Relaxed structures from a DFT study of HfCl4 adsorbed on TiN(111), with a full layer of O in the places of the next N, and H on one O in three

They can include metastable forms and reference structures, such as a clean host or a free molecule. Learned potentials proposed many of the starting structures, and made any amorphous part.

A slab (Cl4H4HfN36O24Ti48), relaxed in r2SCAN+rVV10 with the first 48 atoms held:
117
Lattice="10.3475 0 0 -5.1737 8.9612 0 0 0 31" pbc="T T F"
O 1.725 0 5
O 6.898 0 5
O -0.862 1.494 5
O 4.311 1.494 5
O 1.725 2.987 5
O 6.898 2.987 5
O -0.862 4.481 5
O 4.311 4.481 5
O -3.449 5.974 5
O 1.725 5.974 5
O -0.862 7.468 5
O 4.311 7.468 5
Ti 3.449 0 5.95
Ti 8.623 0 5.95
Ti 0.862 1.494 5.95
Ti 6.036 1.494 5.95
Ti -1.725 2.987 5.95
Ti 3.449 2.987 5.95
Ti 0.862 4.481 5.95
Ti 6.036 4.481 5.95
Ti -1.725 5.974 5.95
Ti 3.449 5.974 5.95
Ti -4.311 7.468 5.95
Ti 0.862 7.468 5.95
N 0 0 7.17
N 5.174 0 7.17
N 2.587 1.494 7.17
N 7.761 1.494 7.17
N 0 2.987 7.17
N 5.174 2.987 7.17
N -2.587 4.481 7.17
N 2.587 4.481 7.17
N 0 5.974 7.17
N 5.174 5.974 7.17
N -2.587 7.468 7.17
N 2.587 7.468 7.17
Ti 1.725 0 8.389
Ti 6.898 0 8.389
Ti -0.862 1.494 8.389
Ti 4.311 1.494 8.389
Ti 1.725 2.987 8.389
Ti 6.898 2.987 8.389
Ti -0.862 4.481 8.389
Ti 4.311 4.481 8.389
Ti -3.449 5.974 8.389
Ti 1.725 5.974 8.389
Ti -0.862 7.468 8.389
Ti 4.311 7.468 8.389
N 0.866 1.499 9.616
N 6.033 1.493 9.619
N -1.722 2.983 9.618
N 3.454 2.987 9.614
N 0.857 4.482 9.615
N 6.034 4.473 9.613
N -1.726 5.979 9.613
N 3.444 5.981 9.613
N -4.303 7.471 9.614
N 0.864 7.472 9.62
N -1.722 8.959 9.617
N 3.447 8.958 9.612
Ti 5.174 -0.001 10.845
Ti 10.342 0.002 10.824
Ti 2.596 1.492 10.846
Ti 7.752 1.485 10.846
Ti -2.582 4.482 10.823
Ti 2.585 4.473 10.823
Ti -0.006 5.985 10.848
Ti 5.173 5.975 10.82
Ti 0.002 2.991 10.85
Ti 5.175 2.98 10.865
Ti -2.574 7.475 10.868
Ti 2.581 7.475 10.865
N -0.853 1.501 12.068
N 4.318 1.5 12.079
N 1.711 2.992 12.07
N 6.888 2.983 12.065
N -0.859 4.468 12.069
N 4.315 4.47 12.057
N -3.442 5.98 12.056
N 1.725 5.984 12.065
N -0.872 7.471 12.08
N 4.301 7.471 12.057
N -3.44 8.955 12.065
N 1.728 8.951 12.08
Ti 6.074 4.55 13.246
Ti 3.493 5.912 13.239
Ti 5.96 7.465 13.239
Ti 3.489 0.053 13.26
Ti 8.67 0.069 13.264
Ti 0.917 1.425 13.257
Ti 6.066 1.437 13.257
Ti 3.368 2.995 13.257
Ti 8.539 2.98 13.255
Ti 0.899 4.561 13.264
Ti -1.688 5.901 13.257
Ti 0.795 7.476 13.255
O 5.173 5.971 14.244
O 2.589 1.506 14.261
O 7.772 1.482 14.261
O 5.162 3.014 14.325
O 2.584 4.489 14.255
O 7.752 4.471 14.257
O -0.014 5.966 14.262
O -2.607 7.442 14.325
O 2.616 7.461 14.323
O -5.166 8.957 14.254
O -0.001 2.985 14.38
O 5.173 0 14.557
H -0.006 2.979 15.345
H 5.291 2.955 15.297
H 2.498 7.374 15.296
H -2.625 7.58 15.297
Hf 5.176 0.001 16.816
Cl 6.127 2.17 16.933
Cl 1.408 7.056 16.934
Cl -2.351 8.702 16.932
Cl 5.175 0.001 19.166

A slab (Cl4H4HfN36O24Ti48), relaxed in rev-vdW-DF2 with the first 48 atoms held:
117
Lattice="10.362 0 0 -5.181 8.9737 0 0 0 31.0434" pbc="T T F"
O 1.727 0 5.007
O 6.908 0 5.007
O -0.863 1.496 5.007
O 4.317 1.496 5.007
O 1.727 2.991 5.007
O 6.908 2.991 5.007
O -0.863 4.487 5.007
O 4.317 4.487 5.007
O -3.454 5.982 5.007
O 1.727 5.982 5.007
O -0.863 7.479 5.007
O 4.317 7.479 5.007
Ti 3.454 0 5.958
Ti 8.635 0 5.958
Ti 0.863 1.496 5.958
Ti 6.045 1.496 5.958
Ti -1.727 2.991 5.958
Ti 3.454 2.991 5.958
Ti 0.863 4.487 5.958
Ti 6.045 4.487 5.958
Ti -1.727 5.982 5.958
Ti 3.454 5.982 5.958
Ti -4.317 7.479 5.958
Ti 0.863 7.479 5.958
N 0 0 7.18
N 5.181 0 7.18
N 2.591 1.496 7.18
N 7.772 1.496 7.18
N 0 2.991 7.18
N 5.181 2.991 7.18
N -2.591 4.487 7.18
N 2.591 4.487 7.18
N 0 5.982 7.18
N 5.181 5.982 7.18
N -2.591 7.479 7.18
N 2.591 7.479 7.18
Ti 1.727 0 8.401
Ti 6.908 0 8.401
Ti -0.863 1.496 8.401
Ti 4.317 1.496 8.401
Ti 1.727 2.991 8.401
Ti 6.908 2.991 8.401
Ti -0.863 4.487 8.401
Ti 4.317 4.487 8.401
Ti -3.454 5.982 8.401
Ti 1.727 5.982 8.401
Ti -0.863 7.479 8.401
Ti 4.317 7.479 8.401
N 0.861 1.497 9.631
N 6.042 1.503 9.63
N -1.724 2.994 9.63
N 3.457 2.989 9.627
N 0.866 4.482 9.628
N 6.041 4.487 9.628
N -1.726 5.987 9.628
N 3.455 5.987 9.631
N -4.315 7.477 9.63
N 0.87 7.479 9.628
N -1.73 8.969 9.627
N 3.451 8.973 9.627
Ti 5.182 0.001 10.846
Ti 2.591 1.493 10.848
Ti 0.001 5.978 10.846
Ti 7.771 1.495 10.85
Ti 0.001 2.994 10.861
Ti 5.178 3.004 10.876
Ti 2.602 4.486 10.859
Ti 7.765 4.494 10.857
Ti 5.181 5.982 10.852
Ti -2.594 7.476 10.873
Ti 2.597 7.479 10.873
Ti 5.177 8.964 10.859
N -0.861 1.503 12.085
N 4.322 1.503 12.083
N 1.714 2.991 12.083
N 6.897 2.99 12.079
N -0.854 4.473 12.083
N 4.325 4.48 12.086
N -3.453 5.99 12.083
N 1.729 5.99 12.076
N -0.875 7.48 12.08
N 4.309 7.48 12.088
N -3.444 8.967 12.077
N 1.734 8.966 12.084
Ti 3.459 5.935 13.239
Ti 6.008 7.504 13.247
Ti 3.49 0.064 13.292
Ti 8.667 0.067 13.295
Ti 0.898 1.43 13.274
Ti 6.074 1.436 13.279
Ti 3.384 2.991 13.276
Ti 8.557 3.001 13.278
Ti 6.085 4.515 13.251
Ti 0.908 4.555 13.287
Ti -1.688 5.923 13.264
Ti 0.794 7.484 13.273
O 10.358 0 14.267
O 2.587 1.494 14.281
O 7.77 1.498 14.282
O 2.593 4.477 14.273
O 7.768 4.485 14.271
O 0 5.979 14.277
O -0.002 8.97 14.282
O -0.001 2.99 14.413
O 5.18 2.984 14.387
O -2.579 7.482 14.383
O 2.574 7.479 14.385
O 5.181 6.003 14.529
H -0.002 2.982 15.39
H 5.184 3.05 15.387
H -2.558 7.312 15.371
H 2.548 7.301 15.37
Hf 5.184 6.072 16.559
Cl -2.785 6.09 17.023
Cl 2.794 6.069 17.026
Cl 5.196 3.768 17.316
Cl 5.174 8.32 17.3

A slab (Cl4H4HfN36O24Ti48), relaxed in vdW-DF2 with the first 48 atoms held:
117
Lattice="10.6041 0 0 -5.3021 9.1834 0 0 0 31.7688" pbc="T T F"
O 1.768 0 5.124
O 7.069 0 5.124
O -0.883 1.531 5.124
O 4.418 1.531 5.124
O 1.768 3.061 5.124
O 7.069 3.061 5.124
O -0.883 4.592 5.124
O 4.418 4.592 5.124
O -3.535 6.122 5.124
O 1.768 6.122 5.124
O -0.883 7.653 5.124
O 4.418 7.653 5.124
Ti 3.534 0 6.098
Ti 8.837 0 6.098
Ti 0.883 1.531 6.098
Ti 6.186 1.531 6.098
Ti -1.768 3.061 6.098
Ti 3.534 3.061 6.098
Ti 0.883 4.592 6.098
Ti 6.186 4.592 6.098
Ti -1.768 6.122 6.098
Ti 3.534 6.122 6.098
Ti -4.418 7.653 6.098
Ti 0.883 7.653 6.098
N 0 0 7.348
N 5.302 0 7.348
N 2.651 1.531 7.348
N 7.953 1.531 7.348
N 0 3.061 7.348
N 5.302 3.061 7.348
N -2.651 4.592 7.348
N 2.651 4.592 7.348
N 0 6.122 7.348
N 5.302 6.122 7.348
N -2.651 7.653 7.348
N 2.651 7.653 7.348
Ti 1.768 0 8.597
Ti 7.069 0 8.597
Ti -0.883 1.531 8.597
Ti 4.418 1.531 8.597
Ti 1.768 3.061 8.597
Ti 7.069 3.061 8.597
Ti -0.883 4.592 8.597
Ti 4.418 4.592 8.597
Ti -3.535 6.122 8.597
Ti 1.768 6.122 8.597
Ti -0.883 7.653 8.597
Ti 4.418 7.653 8.597
N 0.88 1.532 9.855
N 6.183 1.538 9.852
N -1.764 3.065 9.853
N 3.539 3.059 9.851
N 0.886 4.587 9.851
N 6.182 4.591 9.852
N -1.767 6.127 9.851
N 3.536 6.128 9.855
N -4.415 7.651 9.854
N 0.891 7.654 9.851
N -1.771 9.177 9.85
N 3.531 9.181 9.85
Ti 5.302 0 11.089
Ti 2.652 1.529 11.09
Ti 7.954 1.528 11.093
Ti 0.001 3.066 11.117
Ti 5.3 3.076 11.137
Ti 2.665 4.591 11.109
Ti 7.944 4.601 11.106
Ti -0.001 6.117 11.089
Ti 5.302 6.121 11.094
Ti -2.655 7.651 11.134
Ti 2.66 7.653 11.134
Ti 5.296 9.17 11.108
N -0.883 1.538 12.365
N 4.421 1.538 12.361
N 1.755 3.06 12.365
N 7.06 3.061 12.36
N -0.874 4.58 12.365
N 4.427 4.589 12.37
N -3.538 6.13 12.368
N 1.77 6.128 12.357
N -0.894 7.653 12.359
N 4.411 7.651 12.372
N -3.527 9.177 12.359
N 1.775 9.177 12.363
Ti 3.578 0.075 13.603
Ti 8.875 0.084 13.611
Ti 0.923 1.453 13.586
Ti 6.22 1.462 13.586
Ti 3.45 3.059 13.59
Ti 8.745 3.075 13.592
Ti 6.225 4.633 13.565
Ti 0.938 4.673 13.604
Ti -1.719 6.052 13.579
Ti 3.551 6.071 13.552
Ti 0.802 7.662 13.582
Ti 6.137 7.673 13.559
O 10.596 0.003 14.574
O 2.648 1.527 14.589
O 7.95 1.534 14.59
O -2.651 4.591 14.577
O 2.653 4.577 14.579
O 0.002 6.12 14.584
O -0.003 9.18 14.588
O 5.299 3.047 14.699
O -0.001 3.061 14.727
O -2.633 7.662 14.695
O 2.631 7.663 14.695
O 5.3 6.141 14.871
H -0.002 3.053 15.7
H 5.301 3.086 15.689
H -2.607 7.533 15.676
H 2.596 7.525 15.675
Hf 5.297 6.196 16.951
Cl -2.876 6.203 17.406
Cl 2.864 6.201 17.406
Cl 5.296 3.853 17.711
Cl 5.293 8.494 17.675
